Relaxed point defects in SrPO4H (P-1)

Each is one defect in a periodic cell, named by the atoms that it adds and removes. Nearby atoms may have rearranged, and its site needn't be the most stable one. Unless it was free, the lattice is the bulk crystal's, which may come from another functional.

O in place of one H atom (H11O49P12Sr12, charge -2, atomic moments summing to 0.8 μB), loosely relaxed in r2SCAN:
84
Lattice="7.1322 -6.7618 0.0049 -2.0733 -7.3446 6.9312 -5.579 -6.2592 -6.945" pbc="T T T"
O -4.893 -5.717 -5.752
P -3.727 -6.649 -5.446
Sr -3.999 -9.938 -5.291
P -0.379 -8.962 -5.059
Sr -0.063 -12.132 -4.921
O -1.456 -9.83 -4.384
O -0.19 -14.489 -4.21
O 0.037 -7.804 -4.187
O -4.078 -7.575 -4.25
H -2.482 -12.415 -3.931
H -3.185 -7.248 -3.057
O -3.228 -4.556 -2.858
O -1.83 -12.259 -2.743
O 1.131 -11.997 -2.697
O -4.353 -10.106 -2.672
O 2.243 -9.719 -2.576
O -0.913 -5.733 -2.375
Sr 1.412 -14.403 -2.199
O -2.916 -7.393 -2.092
O 4.079 -7.352 -2.09
O -3.346 -14.147 -2.013
P -5.488 -10.894 -2.002
Sr 1.32 -7.512 -2.019
P 1.546 -10.841 -1.811
O 0.462 -16.745 -1.731
Sr -2.004 -16.6 -1.698
P -2.096 -13.232 -1.583
Sr -1.955 -9.894 -1.598
Sr -1.613 -3.272 -1.62
P -1.721 -6.567 -1.405
O -0.987 -14.211 -1.319
O 0.382 -10.245 -1.028
O -0.879 -7.701 -0.849
H 3.324 -11.817 -0.722
O 2.439 -11.36 -0.581
O -4.97 -11.336 -0.554
O 2.606 -4.597 -0.597
H -4.095 -11.836 -0.503
H 3.507 -5.095 -0.545
O -2.557 -12.383 -0.406
O 4.855 -5.703 -0.388
O -2.353 -5.677 -0.332
O 1.995 -14.532 0.22
O -5.511 -15.006 0.326
O 2.058 -7.917 0.358
O -3.075 -15.753 0.499
H -4.033 -15.379 0.474
O 4.395 -8.932 0.509
H -3.915 -8.515 0.513
H 3.481 -8.483 0.484
O -3.052 -9.093 0.581
O 0.224 -12.979 1.173
O 0.503 -6.079 1.23
O -1.288 -17.158 1.386
P 1.396 -13.87 1.46
Sr 1.239 -10.519 1.541
P 1.582 -7.08 1.546
O -0.943 -3.515 1.488
O -1.199 -10.356 1.595
O -4.545 -13.176 1.737
P 4.99 -9.429 1.908
Sr 1.254 -17.59 2.015
O 2.548 -12.866 1.996
P -2.377 -9.476 1.975
O 2.828 -6.192 1.99
Sr -2.167 -12.718 2.139
Sr -1.852 -5.849 2.093
O 1.195 -14.939 2.536
O 3.918 -10.282 2.595
O -1.952 -8.22 2.706
O 1.25 -8.062 2.679
O -3.4 -10.299 2.755
H 2.788 -12.89 2.985
H 1.782 -14.764 3.822
H 1.979 -7.918 3.93
O -0.204 -12.614 4.003
O 3.61 -12.807 4.24
O -0.298 -5.872 4.162
O 1.126 -10.505 4.32
Sr -0.444 -8.258 4.846
P 0.041 -11.424 4.895
O -1.21 -10.625 5.217
P 3.259 -13.842 5.321
O -2.78 -8.067 5.615

O in place of one P atom (H12O49P11Sr12, charge +1), loosely relaxed in r2SCAN:
84
Lattice="7.1322 -6.7618 0.0049 -2.0733 -7.3446 6.9312 -5.579 -6.2592 -6.945" pbc="T T T"
O 2.175 -12.268 -5.611
O 0.706 -9.754 -5.4
P -3.872 -6.525 -5.378
Sr -0.204 -12.114 -4.978
P -0.498 -8.897 -5.017
O -1.62 -9.759 -4.411
O -0.128 -7.713 -4.159
O -4.199 -7.502 -4.238
O -0.125 -14.498 -4.133
H -2.543 -12.479 -3.978
H -2.386 -5.592 -3.941
H -3.417 -7.409 -3.058
O -1.712 -12.309 -2.746
O -4.463 -10.089 -2.667
O -1.611 -5.464 -2.643
O 1.213 -11.07 -2.474
Sr 1.32 -14.587 -2.093
O -3.287 -14.176 -2.063
Sr 1.464 -7.722 -2.096
O -3.144 -7.427 -2.055
P -5.495 -10.988 -1.965
O 0.395 -10.039 -2.05
Sr -2.038 -9.876 -1.751
P -2.04 -13.282 -1.601
O 1.254 -12.024 -1.58
O 3.063 -10.195 -1.616
P -1.926 -6.511 -1.577
Sr -1.532 -2.986 -1.611
O 0.48 -16.908 -1.417
O -0.973 -14.278 -1.261
O -0.845 -7.478 -1.204
H -3.884 -11.976 -0.592
O -4.832 -11.54 -0.626
O 2.593 -4.639 -0.555
H 3.679 -11.792 -0.505
O 2.814 -10.966 -0.539
H 3.514 -5.078 -0.542
O -2.531 -12.436 -0.421
O -2.483 -5.742 -0.351
O 4.921 -5.568 -0.435
O 1.985 -7.992 0.348
O 1.842 -14.763 0.361
O -5.498 -14.689 0.353
O -3.113 -15.715 0.493
H -4.011 -15.255 0.478
O -2.934 -9.01 0.521
H -3.818 -8.52 0.511
H 3.473 -8.423 0.505
O 4.445 -8.712 0.563
O 0.274 -12.935 1.227
O 0.451 -6.124 1.194
Sr 1.13 -17.23 1.333
O -0.994 -3.493 1.419
P 1.358 -13.919 1.546
P 1.517 -7.128 1.521
O -1.157 -10.329 1.585
Sr 1.487 -3.711 1.582
Sr 1.329 -10.52 1.666
P 4.995 -9.368 1.913
O -4.683 -12.989 1.994
O 2.599 -13.005 1.98
P -2.367 -9.48 1.953
O 2.773 -6.232 1.973
Sr -2.025 -12.672 2.09
Sr -1.842 -5.869 2.091
O -3.463 -10.329 2.616
O 3.884 -10.216 2.554
O 1.054 -14.918 2.681
O 1.203 -8.086 2.679
O -2 -8.264 2.772
H 2.881 -12.968 2.979
H 1.851 -14.73 3.884
H 2.015 -7.932 3.885
O -0.475 -12.674 4.146
O -0.356 -5.872 4.109
O 3.642 -12.791 4.184
O 1.051 -10.651 4.279
Sr -0.379 -8.25 4.803
O 2.15 -14.724 4.876
P -0.043 -11.483 4.967
Sr 3.521 -10.376 5.232
P 3.354 -13.767 5.331
O -1.204 -10.583 5.377
O -2.661 -7.939 5.694

O in place of one P atom (H12O49P11Sr12, charge -1), loosely relaxed in r2SCAN:
84
Lattice="7.1322 -6.7618 0.0049 -2.0733 -7.3446 6.9312 -5.579 -6.2592 -6.945" pbc="T T T"
O 2.197 -12.395 -5.705
O 0.783 -9.729 -5.395
P -3.85 -6.613 -5.375
P -0.415 -8.882 -4.981
Sr -0.107 -12.053 -4.837
O -1.521 -9.744 -4.358
O -0.1 -14.413 -4.255
O -4.153 -7.586 -4.227
O -0.038 -7.71 -4.106
H -2.528 -12.384 -3.912
H -2.365 -5.641 -3.907
H -3.409 -7.391 -3.017
O 1.461 -12.072 -2.789
O -1.776 -12.241 -2.698
O -4.351 -10.117 -2.659
O -1.653 -5.44 -2.716
O 2.911 -9.998 -2.591
Sr 1.329 -14.515 -2.112
P -5.484 -10.976 -2.07
O -3.315 -14.125 -1.988
P 1.798 -10.854 -1.961
Sr 1.517 -7.63 -2.047
O -3.145 -7.356 -2.012
O 0.428 -16.89 -1.766
Sr -1.704 -2.976 -1.786
Sr -2.014 -16.641 -1.647
P -2.075 -13.219 -1.551
O 0.588 -9.99 -1.635
Sr -1.905 -9.77 -1.642
P -1.936 -6.409 -1.551
O 0.781 -3.292 -1.516
O -0.967 -14.195 -1.258
O -0.806 -7.348 -1.252
H -4.046 -11.899 -0.581
O -4.983 -11.53 -0.64
H 3.22 -11.789 -0.473
O 2.308 -11.344 -0.523
H 3.489 -5.136 -0.508
O 2.54 -4.702 -0.548
O -2.53 -12.387 -0.352
O -2.439 -5.569 -0.386
O 4.837 -5.65 -0.325
O 1.879 -15.447 0.109
H -4.287 -8.62 0.328
O -5.439 -14.815 0.386
O 2.086 -7.945 0.41
H -3.985 -15.283 0.524
O 4.412 -9.029 0.547
H 3.535 -8.523 0.53
O -3.043 -15.672 0.551
O -2.671 -8.937 0.577
O 0.226 -13.462 1.194
O 0.462 -6.145 1.194
O 1.303 -14.019 1.536
Sr 1.238 -17.329 1.617
P 1.568 -7.084 1.567
O -1.021 -10.444 1.706
Sr 1.472 -3.758 1.653
O -1.021 -3.622 1.699
Sr 1.44 -10.394 1.763
P -2.243 -9.518 1.927
O -4.685 -13.052 2.002
P 4.987 -9.408 2.004
O 2.774 -6.133 2.03
Sr -2.083 -12.664 2.138
O 2.657 -12.474 2.093
Sr -1.942 -6.025 2.091
O -3.385 -10.401 2.526
O 1.102 -14.948 2.695
O 1.27 -8.04 2.729
O 3.834 -10.045 2.775
O -1.904 -8.398 2.912
H 2.703 -12.702 3.044
H 1.837 -14.639 3.675
H 1.992 -7.885 3.953
O -0.217 -5.918 4.02
O -0.427 -12.611 4.081
O 3.858 -12.757 4.409
O 1.022 -10.554 4.419
O 2.145 -14.612 4.786
Sr -0.43 -8.233 4.894
P -0.076 -11.455 5
P 3.35 -13.778 5.411
O -2.754 -8.047 5.812

O in place of one P atom (H12O49P11Sr12, charge -3), loosely relaxed in r2SCAN:
84
Lattice="7.1322 -6.7618 0.0049 -2.0733 -7.3446 6.9312 -5.579 -6.2592 -6.945" pbc="T T T"
O -3.425 -7.587 -6.436
O 2.315 -12.395 -5.548
P -3.748 -6.648 -5.262
O 0.615 -9.897 -5.211
Sr -0.03 -12.251 -4.872
P -0.6 -9.052 -4.876
O -1.741 -9.926 -4.346
O -4.088 -7.58 -4.09
O 0 -14.562 -4.032
H -2.141 -5.664 -3.981
H -2.427 -12.454 -3.899
O -0.359 -7.892 -3.949
H -3.355 -7.366 -2.915
O -1.699 -12.331 -2.707
O 2.855 -10.005 -2.743
O -1.599 -5.374 -2.718
O 1.48 -12.13 -2.587
O -4.424 -10.268 -2.639
Sr 1.655 -7.672 -2.178
O -3.358 -14.095 -1.965
P -5.601 -11.048 -2.046
P 1.857 -10.828 -1.919
O -3.012 -7.346 -1.933
O 4.137 -7.335 -1.932
Sr -1.727 -2.821 -1.946
Sr 1.339 -14.489 -1.781
O 0.354 -16.923 -1.656
Sr -1.914 -9.723 -1.569
P -2.106 -13.212 -1.521
O 0.634 -9.995 -1.537
P -1.814 -6.341 -1.549
O 0.717 -3.261 -1.425
O -0.665 -7.243 -1.215
O -1.075 -14.221 -1.08
O -5.13 -11.78 -0.688
H -4.145 -11.919 -0.558
H 3.457 -11.619 -0.495
O 2.598 -11.06 -0.525
H 3.476 -5.009 -0.458
O 2.517 -4.6 -0.471
O -2.559 -12.285 -0.394
O -2.323 -5.513 -0.369
O 4.861 -5.453 -0.371
O -4.913 -8.963 0.007
H -4.051 -8.692 0.356
O 2.076 -8.026 0.444
O -3.11 -15.818 0.61
H -4.042 -15.413 0.574
H 3.638 -8.529 0.597
O 4.563 -8.906 0.679
O -2.32 -8.751 0.745
O 0.661 -12.566 0.767
O 1.843 -13.273 0.987
O 0.561 -6.12 1.227
Sr 1.115 -17.149 1.58
P 1.625 -7.115 1.583
Sr 1.329 -10.329 1.671
Sr 1.39 -3.752 1.724
Sr -1.505 -13.136 1.879
O 2.754 -12.428 1.902
O -1.122 -10.627 1.868
O -1.137 -3.78 1.86
O -4.488 -13.203 1.96
P -2.232 -9.576 2.046
Sr -1.834 -6.307 1.982
O 2.892 -6.269 2.028
H 0.992 -14.471 2.077
P 4.971 -9.461 2.143
O 0.196 -14.95 2.361
O -3.557 -10.254 2.441
H 2.686 -12.797 2.835
O 3.69 -9.96 2.801
O 1.231 -8.013 2.768
O -1.874 -8.577 3.161
H 1.929 -7.873 3.964
O -0.445 -5.931 4.002
O 3.573 -12.801 4.226
O -0.45 -12.589 4.175
O 0.938 -10.493 4.462
P -0.14 -11.411 5.065
Sr -0.447 -8.182 5.06
Sr 3.457 -10.449 5.29
P 3.209 -13.752 5.389
O 4.382 -14.615 5.841

O in place of one P atom (H12O49P11Sr12, charge -5), loosely relaxed in r2SCAN:
84
Lattice="7.1322 -6.7618 0.0049 -2.0733 -7.3446 6.9312 -5.579 -6.2592 -6.945" pbc="T T T"
O 2.284 -12.382 -5.523
O 0.716 -9.793 -5.369
P -3.763 -6.618 -5.251
P -0.515 -8.999 -4.949
O -2.457 -5.814 -4.896
Sr -0.017 -12.145 -4.727
O -1.533 -9.922 -4.254
O -0.238 -7.752 -4.161
O -4.084 -7.631 -4.142
O -0.091 -14.504 -4.032
H -2.183 -5.634 -3.92
H -2.544 -12.52 -3.85
O 3.151 -10.051 -2.93
H -3.304 -7.494 -2.926
O 1.66 -12.11 -2.706
O -1.799 -12.394 -2.622
O -4.317 -10.356 -2.629
O -1.642 -5.374 -2.607
Sr 1.784 -7.589 -2.309
O -3.432 -14.247 -2.119
P 2.065 -10.775 -2.13
P -5.55 -11.02 -2.024
O 0.875 -9.851 -1.981
O -2.92 -7.495 -1.978
Sr -1.642 -2.823 -1.976
O 4.246 -7.332 -1.925
O 0.461 -16.802 -1.682
Sr -2.077 -16.731 -1.61
Sr 1.229 -14.25 -1.523
P -2.268 -13.356 -1.523
P -1.801 -6.44 -1.522
Sr -1.586 -9.902 -1.43
O -0.584 -7.279 -1.265
O 0.764 -3.292 -1.327
O -1.225 -14.351 -1.067
O 2.724 -10.978 -0.685
O -5.173 -11.681 -0.617
H 3.506 -11.653 -0.579
H -4.215 -12.047 -0.516
O -2.884 -12.601 -0.359
O 2.491 -4.737 -0.379
O -2.397 -5.73 -0.299
H 3.46 -5.142 -0.335
O 4.814 -5.606 -0.163
O -0.37 -11.455 -0.102
O -4.74 -8.766 0.027
O 0.534 -12.575 0.279
H -3.844 -8.58 0.336
O 2.096 -7.944 0.344
O -5.459 -14.817 0.454
O -3.226 -15.932 0.567
H -4.116 -15.413 0.561
H 3.606 -8.541 0.602
O 4.511 -8.975 0.684
O -2.067 -8.909 0.819
O 0.445 -6.201 1.287
Sr 1.242 -17.012 1.499
P 1.553 -7.177 1.538
Sr 1.413 -10.73 1.584
Sr -1.351 -12.965 1.714
Sr 1.437 -3.821 1.813
O -1.043 -3.693 1.845
H 1.2 -14.193 2.068
O 2.57 -12.804 2.117
P 4.988 -9.455 2.148
O 2.778 -6.286 2.089
P -2.155 -9.592 2.187
Sr -2.111 -6.19 2.165
O 0.421 -14.755 2.261
O -0.974 -10.528 2.431
O -3.474 -10.359 2.398
O 1.217 -8.203 2.641
O 3.78 -10.1 2.817
H 2.559 -12.955 3.072
O -2.13 -8.486 3.273
H 1.867 -8.065 3.777
O -0.44 -5.923 4.062
O -0.425 -12.576 4.218
O 3.801 -12.776 4.562
O 1.026 -10.554 4.653
Sr -0.464 -8.235 5.026
P -0.097 -11.453 5.166
P 3.3 -13.804 5.578
O 4.413 -14.734 6.05

O in place of one P atom (H12O49P11Sr12, charge -2, atomic moments summing to 0.9 μB), loosely relaxed in r2SCAN:
84
Lattice="7.1322 -6.7618 0.0049 -2.0733 -7.3446 6.9312 -5.579 -6.2592 -6.945" pbc="T T T"
O -4.803 -5.562 -5.648
O 0.61 -9.851 -5.275
P -3.744 -6.582 -5.346
Sr -0.023 -12.231 -4.949
P -0.635 -9.068 -4.906
O -1.781 -10.007 -4.527
O -0.02 -14.558 -4.161
O -4.091 -7.522 -4.178
H -2.178 -5.615 -4.015
H -2.369 -12.506 -3.881
O -0.484 -8.016 -3.833
H -3.339 -7.296 -2.99
O -1.496 -5.396 -2.758
O -1.77 -12.263 -2.656
O 1.39 -12.13 -2.721
O -4.446 -10.114 -2.651
O 2.877 -10.079 -2.645
Sr 1.366 -14.51 -1.986
P -5.551 -10.985 -2.028
Sr 1.573 -7.705 -2.024
O -3.02 -7.285 -2.003
O 4.106 -7.304 -2.036
O -3.297 -14.156 -1.94
P 1.789 -10.896 -1.942
Sr -1.746 -2.874 -1.926
Sr -1.876 -9.688 -1.747
O 0.377 -16.902 -1.625
Sr -2.089 -16.662 -1.633
O 0.587 -10.031 -1.57
P -1.822 -6.303 -1.57
P -2.069 -13.222 -1.494
O 0.728 -3.258 -1.455
O -0.97 -14.194 -1.144
O -0.724 -7.214 -1.108
O -5.011 -11.574 -0.637
H -4.053 -11.875 -0.545
H 3.335 -11.693 -0.507
O 2.393 -11.3 -0.521
O 4.886 -5.464 -0.452
H 3.485 -4.989 -0.48
O 2.551 -4.552 -0.476
O -2.368 -5.421 -0.445
O -2.541 -12.386 -0.314
O 2.109 -15.343 0.135
H -4.061 -8.613 0.315
O -5.465 -14.85 0.411
O 2.059 -8.103 0.474
O -3.062 -15.674 0.633
H -4.008 -15.301 0.553
O -2.402 -8.981 0.582
O 4.502 -9.03 0.6
H 3.593 -8.605 0.553
O 0.72 -12.704 1.053
O 0.687 -6.094 1.24
O 1.743 -13.388 1.514
Sr 1.102 -17.064 1.585
P 1.686 -7.153 1.615
Sr 1.37 -3.681 1.643
Sr 1.322 -10.322 1.747
O -1.132 -3.802 1.822
O -4.489 -13.144 1.93
O -1.144 -10.695 1.91
Sr -1.702 -6.288 1.86
Sr -1.671 -13.161 2.025
O 2.789 -12.434 1.968
P -2.26 -9.633 1.97
O 3.016 -6.431 2.04
P 4.952 -9.497 2.079
O 0.07 -15.015 2.546
O -3.582 -10.25 2.468
H 0.895 -14.559 2.725
O 3.701 -9.999 2.792
O 1.213 -8.016 2.793
H 3.01 -12.703 3.05
O -1.843 -8.518 2.953
H 1.987 -7.902 4.013
O -0.355 -5.898 4.042
O 3.604 -12.787 4.169
O -0.441 -12.629 4.212
O 0.948 -10.519 4.407
Sr -0.458 -8.209 4.945
P -0.127 -11.415 5.051
P 3.205 -13.774 5.321
O 4.368 -14.659 5.735

O in place of one P atom (H12O49P11Sr12, charge -4, atomic moments summing to 0.8 μB), loosely relaxed in r2SCAN:
84
Lattice="7.1322 -6.7618 0.0049 -2.0733 -7.3446 6.9312 -5.579 -6.2592 -6.945" pbc="T T T"
O 2.341 -12.36 -5.53
O 0.706 -9.818 -5.327
P -3.742 -6.632 -5.261
P -0.535 -9.036 -4.926
O -2.399 -5.882 -4.894
Sr -0.008 -12.176 -4.797
O -1.609 -9.975 -4.356
O -0.055 -14.529 -4.108
O -4.093 -7.622 -4.136
O -0.3 -7.876 -4
H -2.515 -12.52 -3.873
H -2.191 -5.634 -3.917
H -3.285 -7.439 -2.953
O 3.109 -10.061 -2.84
O -1.784 -12.349 -2.653
O 1.608 -12.126 -2.718
O -4.323 -10.243 -2.592
O -1.561 -5.367 -2.643
Sr 1.789 -7.612 -2.225
P 1.999 -10.807 -2.094
O -3.421 -14.174 -2.032
P -5.5 -11.015 -1.987
O -2.921 -7.428 -1.993
O 4.259 -7.311 -1.96
Sr -1.634 -2.816 -1.955
O 0.809 -9.878 -1.947
Sr 1.331 -14.412 -1.774
O 0.466 -16.863 -1.618
Sr -2.05 -16.741 -1.589
Sr -1.697 -9.781 -1.56
P -2.176 -13.324 -1.533
P -1.776 -6.394 -1.522
O 0.784 -3.265 -1.343
O -1.117 -14.347 -1.204
O -0.592 -7.265 -1.232
O -5.055 -11.664 -0.591
O 2.587 -11.075 -0.625
H -4.099 -11.994 -0.496
H 3.431 -11.658 -0.549
H 3.49 -5.108 -0.355
O 2.52 -4.696 -0.384
O -2.674 -12.539 -0.324
O -2.373 -5.649 -0.328
O -0.196 -11.423 -0.234
O 4.841 -5.551 -0.228
O -4.826 -8.673 0.059
O 0.315 -12.501 0.385
H -3.916 -8.52 0.351
O 2.077 -8.024 0.392
O -5.445 -14.848 0.46
O -3.138 -15.826 0.594
H -4.068 -15.384 0.569
H 3.574 -8.608 0.592
O 4.484 -9.04 0.652
O -2.143 -8.948 0.753
O 0.455 -6.241 1.302
Sr 1.198 -16.957 1.515
P 1.56 -7.216 1.574
Sr 1.431 -10.704 1.781
Sr 1.42 -3.86 1.79
O -1.061 -3.747 1.833
Sr -1.638 -13.025 2.001
H 1.076 -14.163 2.069
O 2.568 -12.811 2.071
P -2.186 -9.619 2.128
P 4.984 -9.49 2.116
O 2.797 -6.318 2.067
Sr -2.087 -6.2 2.145
O 0.286 -14.699 2.277
O -1.028 -10.612 2.281
O -3.512 -10.358 2.406
O 1.238 -8.207 2.712
O 3.782 -10.092 2.835
H 2.546 -13.037 3.014
O -2.055 -8.525 3.214
H 1.895 -8.021 3.874
O -0.34 -5.91 4.073
O -0.443 -12.59 4.247
O 3.856 -12.784 4.513
O 1.033 -10.569 4.592
Sr -0.46 -8.215 5.029
P -0.089 -11.446 5.16
P 3.318 -13.787 5.534
O 4.411 -14.726 6.041

Sr in place of one O atom (H12O47P12Sr13, charge -1, atomic moments summing to 0.6 μB), loosely relaxed in r2SCAN:
84
Lattice="7.1322 -6.7618 0.0049 -2.0733 -7.3446 6.9312 -5.579 -6.2592 -6.945" pbc="T T T"
O 2.203 -12.371 -5.5
O 0.742 -9.743 -5.192
P -3.82 -6.579 -5.22
P -0.497 -8.911 -4.882
O -2.59 -5.659 -4.794
Sr -0.132 -12.058 -4.73
O -0.384 -14.484 -4.4
O -1.605 -9.79 -4.282
O -4.106 -7.574 -4.087
O -0.25 -7.686 -4.036
H -2.554 -12.392 -3.946
H -2.328 -5.549 -3.791
H -3.322 -7.345 -2.894
O -1.833 -12.184 -2.694
O -4.353 -10.224 -2.688
O 2.973 -10.175 -2.672
O -1.536 -5.312 -2.621
Sr 1.178 -14.842 -2.474
O 1.549 -12.312 -2.4
Sr 1.749 -7.609 -2.248
O -3.4 -14.119 -2.121
P -5.426 -11.115 -2.052
Sr -1.566 -2.762 -1.989
P 1.851 -10.902 -1.931
O -2.968 -7.301 -1.921
O 0.62 -10.034 -1.801
O 0.44 -17.089 -1.733
P -2.133 -13.279 -1.664
Sr -2.037 -16.689 -1.607
O -1.035 -14.299 -1.537
Sr -1.85 -9.727 -1.524
P -1.727 -6.331 -1.489
O -0.591 -7.272 -1.264
O 0.822 -3.321 -1.316
H -3.986 -12.06 -0.568
O -4.933 -11.678 -0.634
O 2.585 -4.863 -0.577
H 3.686 -5.226 -0.456
O -2.566 -12.573 -0.378
O 2.418 -11.072 -0.393
H 3.403 -11.064 -0.356
H -4.945 -8.962 -0.389
O -2.27 -5.592 -0.263
O 4.869 -5.535 -0.249
Sr 2.689 -13.613 0.189
O 2.233 -7.921 0.245
O 4.406 -9.312 0.408
H 3.572 -8.712 0.366
O -5.419 -14.757 0.526
O -3.103 -15.821 0.588
H -3.982 -15.321 0.586
O 0.335 -12.823 0.909
O -2.61 -8.305 0.909
P -0.006 -14.387 1.071
O 0.532 -6.243 1.176
O -1.164 -10.275 1.396
P 1.679 -7.176 1.449
Sr 1.228 -17.272 1.474
Sr 1.538 -3.839 1.581
O -0.945 -3.635 1.809
P 4.913 -9.571 1.908
Sr 1.223 -10.691 1.975
P -2.283 -9.376 1.958
O 2.838 -6.201 1.986
Sr -2.088 -12.57 2.07
Sr -1.696 -6.114 2.215
O 0.851 -14.9 2.333
O -3.482 -10.296 2.316
O 2.537 -12.878 2.512
O 3.814 -10.356 2.631
O 1.387 -8.207 2.557
H 1.905 -13.641 2.682
O -1.867 -8.634 3.231
H 3.068 -12.778 3.371
H 1.941 -7.971 3.788
O -0.454 -12.469 4.009
O -0.118 -6.071 4.038
O 3.951 -12.788 4.517
O 1.02 -10.515 4.543
O 2.23 -14.609 4.914
P -0.061 -11.474 5.096
Sr -0.382 -8.26 5.117
P 3.371 -13.799 5.536
O 4.441 -14.737 6.053

H in place of one O atom (H13O47P12Sr12, charge +1), loosely relaxed in r2SCAN:
84
Lattice="7.1322 -6.7618 0.0049 -2.0733 -7.3446 6.9312 -5.579 -6.2592 -6.945" pbc="T T T"
O 2.235 -12.316 -5.68
O 0.755 -9.755 -5.351
P -3.824 -6.557 -5.379
P -0.437 -8.893 -4.96
Sr -0.11 -12.119 -4.89
O -1.529 -9.746 -4.292
O -4.176 -7.549 -4.251
O -0.19 -14.503 -4.18
O -0.043 -7.699 -4.116
H -2.536 -12.483 -4.025
H -2.349 -5.646 -3.882
H -3.478 -7.462 -3.108
O -1.769 -12.275 -2.757
O 1.374 -12.008 -2.72
O -4.446 -10.069 -2.67
O 2.859 -9.93 -2.613
O -1.688 -5.482 -2.581
Sr 1.27 -14.458 -2.079
O -3.168 -7.478 -2.074
Sr 1.51 -7.546 -2.106
O -3.334 -14.146 -2.047
P -5.52 -10.913 -1.958
P 1.949 -10.904 -1.873
Sr -2.058 -16.601 -1.665
Sr -2.099 -9.901 -1.741
Sr -1.672 -2.97 -1.713
O 0.424 -16.811 -1.566
P -2.105 -13.231 -1.603
P -1.964 -6.587 -1.566
O 0.794 -3.241 -1.48
H 0.838 -10.109 -1.448
O -0.843 -7.534 -1.257
O -1.024 -14.205 -1.233
O 2.525 -4.719 -0.576
H -4.016 -11.851 -0.537
O -4.915 -11.366 -0.547
O 2.552 -11.362 -0.542
H 3.486 -5.085 -0.536
O -2.589 -12.352 -0.442
H 3.676 -12.104 -0.415
O 4.9 -5.541 -0.381
O -2.506 -5.88 -0.277
O 1.969 -8.031 0.335
O 1.899 -14.75 0.376
O -5.417 -14.729 0.364
H -4.003 -15.276 0.537
O -2.904 -8.984 0.529
O 4.392 -8.922 0.529
H -3.815 -8.522 0.523
H 3.466 -8.522 0.501
O -3.087 -15.725 0.567
O 0.333 -12.904 1.181
O 0.447 -6.163 1.202
P 1.415 -13.883 1.538
O -1.102 -10.317 1.514
P 1.529 -7.156 1.515
O -0.992 -3.557 1.515
Sr 1.488 -3.735 1.6
Sr 1.173 -17.267 1.652
Sr 1.407 -10.555 1.76
P -2.311 -9.488 1.93
P 4.97 -9.436 1.937
O 2.792 -6.252 1.931
O -4.643 -13.034 2.042
O 2.641 -12.977 2.017
Sr -1.999 -12.678 1.999
Sr -1.823 -5.887 2.168
O -3.389 -10.367 2.592
O 3.872 -10.264 2.622
O 1.084 -14.842 2.698
O 1.238 -8.1 2.692
O -1.954 -8.299 2.793
H 2.909 -12.956 3.027
H 1.821 -14.682 3.891
H 1.964 -7.916 3.888
O -0.521 -12.569 4.074
O 3.639 -12.765 4.235
O -0.313 -5.875 4.184
O 1.007 -10.58 4.374
O 2.09 -14.651 4.91
Sr -0.41 -8.252 4.861
P -0.104 -11.44 4.992
P 3.32 -13.738 5.38
O -2.721 -7.948 5.719

H in place of one Sr atom (H13O48P12Sr11, charge -1), loosely relaxed in r2SCAN:
84
Lattice="7.1322 -6.7618 0.0049 -2.0733 -7.3446 6.9312 -5.579 -6.2592 -6.945" pbc="T T T"
O -4.998 -5.994 -5.852
P -3.808 -6.756 -5.41
P -0.44 -8.854 -4.989
Sr 0.006 -12.144 -4.854
O -1.396 -9.84 -4.345
O -4.068 -7.735 -4.253
O -0.207 -14.493 -4.146
O -0.022 -7.694 -4.139
H -2.464 -5.653 -4.009
H -2.439 -12.474 -3.906
H -3.356 -7.494 -3.006
O 1.514 -12.071 -2.806
O -1.758 -12.292 -2.715
O -1.633 -5.502 -2.704
O -4.321 -10.132 -2.524
O 2.904 -9.961 -2.387
Sr 1.339 -14.491 -2.064
O -3.33 -14.151 -1.994
P -5.51 -10.969 -2.01
Sr 1.497 -7.704 -2.037
O -3.148 -7.408 -2.003
P 1.819 -10.9 -1.888
Sr -1.741 -3.031 -1.811
O 0.425 -16.831 -1.741
Sr -2.035 -16.595 -1.737
P -1.925 -6.469 -1.557
P -2.088 -13.242 -1.548
O 0.578 -10.096 -1.517
Sr -1.871 -9.899 -1.468
O -0.999 -14.227 -1.228
O -0.827 -7.442 -1.223
O -5.118 -11.641 -0.629
H -4.167 -11.906 -0.514
H 3.256 -11.902 -0.47
O 2.323 -11.494 -0.482
H 3.487 -5.021 -0.502
O 2.574 -4.57 -0.514
O -2.56 -12.378 -0.385
O -2.428 -5.635 -0.379
O 4.932 -5.571 -0.364
O 1.871 -14.6 0.345
O -5.298 -14.97 0.356
O 2.096 -8.024 0.408
H -4.176 -15.33 0.47
O 4.483 -8.936 0.528
H 3.553 -8.525 0.507
O -3.038 -15.768 0.553
O -3.044 -8.964 0.607
H -3.988 -8.536 0.604
O 0.516 -6.188 1.193
O 0.238 -12.878 1.26
O -1.096 -10.23 1.303
O -1.18 -17.047 1.592
P 1.348 -13.851 1.554
P 1.605 -7.152 1.567
O -0.926 -3.549 1.621
Sr 1.321 -10.512 1.666
H -0.338 -16.601 1.802
Sr 1.535 -3.877 1.763
O -4.674 -13.174 1.936
P -2.269 -9.455 1.909
O 2.572 -12.918 2.04
P 5.008 -9.436 1.958
O 2.834 -6.231 2.022
Sr -1.855 -5.896 2.044
Sr -2.055 -12.585 2.107
O 3.876 -10.266 2.582
O 1.035 -14.826 2.696
O -3.155 -10.372 2.734
O -1.825 -8.248 2.71
O 1.283 -8.107 2.725
H 2.839 -12.892 3.029
H 1.713 -14.651 3.823
H 1.981 -7.925 3.941
O -0.275 -5.836 3.976
O 3.637 -12.733 4.243
O -0.51 -12.638 4.203
O 0.989 -10.594 4.325
O 2.011 -14.571 4.877
Sr -0.448 -8.178 4.864
P -0.111 -11.424 5.01
P 3.28 -13.745 5.344
O -1.288 -10.554 5.415
O -2.783 -8.007 5.593
